Relaxed structures: InAs/Al0.25Ga0.75Sb on GaSb(110)

Each layer is strained to the substrate's lattice, and an alloy is one quasirandom cell.

A superlattice of the two layers (Al8As32Ga24In32Sb32), relaxed in r2SCAN:
128
Lattice="8.6394 0 0 0 12.218 0 0 0 34.5199" pbc="T T T"
As 2.16 4.477 1.033
As 6.48 4.479 1.036
As 2.16 10.589 1.036
As 6.48 10.589 1.03
In 0.001 6.005 1.084
In 4.32 6.005 1.085
In 0 12.115 1.087
In 4.32 12.116 1.084
As 0.001 1.415 3.238
As 4.321 1.414 3.236
In 2.161 2.934 3.186
In 6.48 2.934 3.187
As 0.001 7.523 3.235
As 4.321 7.523 3.236
In 2.16 9.042 3.187
In 6.48 9.043 3.183
As 2.161 4.468 5.341
As 6.48 4.468 5.341
As 2.161 10.577 5.341
As 6.48 10.576 5.339
In 0.001 5.991 5.382
In 4.321 5.991 5.382
In 0.001 12.099 5.382
In 4.321 12.099 5.382
As 0.001 1.416 7.525
As 4.32 1.415 7.526
In 2.161 2.939 7.493
In 6.48 2.939 7.493
As 0.001 7.525 7.526
As 4.32 7.525 7.526
In 2.161 9.047 7.493
In 6.48 9.047 7.493
As 2.161 4.47 9.644
As 6.48 4.47 9.644
As 2.161 10.579 9.644
As 6.48 10.578 9.645
In 0.001 5.993 9.678
In 4.32 5.993 9.677
In 0.001 12.101 9.674
In 4.321 12.101 9.677
As 0.001 1.412 11.825
As 4.32 1.412 11.831
In 2.161 2.934 11.787
In 6.48 2.934 11.785
As 0.001 7.521 11.832
As 4.32 7.522 11.83
In 2.16 9.044 11.787
In 6.48 9.044 11.79
As 2.161 4.467 13.932
As 6.479 4.469 13.928
As 2.161 10.577 13.931
As 6.479 10.577 13.936
In 0.001 5.987 13.989
In 4.319 5.987 13.985
In 0 12.096 13.978
In 4.32 12.098 13.989
As 4.321 1.42 16.147
As 8.638 1.431 16.128
In 2.164 2.953 16.084
In 6.475 2.954 16.078
As -0.001 7.533 16.142
As 4.319 7.529 16.139
In 2.162 9.056 16.08
In 6.476 9.056 16.085
Ga 4.323 0.096 18.22
Al 8.637 0.117 18.193
Ga 4.323 6.22 18.218
Ga 8.636 6.221 18.218
Sb 2.16 4.701 18.293
Sb 6.48 4.695 18.289
Sb 2.161 10.801 18.284
Sb 6.478 10.79 18.298
Sb 0 1.625 20.4
Sb 4.32 1.622 20.401
Sb 4.326 7.739 20.404
Sb 8.631 7.74 20.404
Al 2.159 3.166 20.458
Al 6.48 3.166 20.457
Al 2.16 9.279 20.452
Ga 6.477 9.273 20.46
Ga 4.321 0.112 22.584
Ga 8.637 0.113 22.581
Sb 2.162 4.704 22.623
Sb 6.477 4.701 22.624
Ga 4.322 6.228 22.583
Ga 8.637 6.227 22.585
Sb 2.16 10.807 22.625
Sb 6.479 10.8 22.619
Sb 8.636 1.651 24.739
Sb -0.001 7.755 24.749
Sb 4.319 7.751 24.747
Sb 4.321 1.642 24.75
Ga 2.161 3.176 24.779
Ga 6.476 3.176 24.778
Ga 2.162 9.277 24.778
Ga 6.475 9.275 24.78
Ga 4.322 0.107 26.909
Al 8.637 0.114 26.91
Sb 2.159 4.7 26.942
Sb 6.479 4.697 26.94
Ga 4.322 6.224 26.908
Ga 8.636 6.226 26.908
Sb 2.166 10.799 26.938
Sb 6.472 10.791 26.946
Sb 0 1.635 29.089
Sb 4.319 1.627 29.078
Al 2.161 3.173 29.127
Al 6.477 3.172 29.128
Sb 4.324 7.737 29.082
Sb 8.631 7.743 29.078
Al 2.162 9.279 29.124
Ga 6.473 9.271 29.121
Ga 4.321 0.113 31.243
Ga 8.637 0.113 31.249
Ga 4.322 6.23 31.249
Ga 8.637 6.231 31.244
Sb 2.161 4.705 31.309
Sb 6.479 4.701 31.313
Sb 2.16 10.807 31.31
Sb 6.479 10.8 31.294
Sb 4.321 1.642 33.394
Sb 8.638 1.642 33.398
Sb 0 7.755 33.396
Sb 4.32 7.756 33.398
Ga 2.16 3.166 33.477
Ga 6.48 3.167 33.482
Ga 2.16 9.277 33.482
Ga 6.48 9.277 33.473
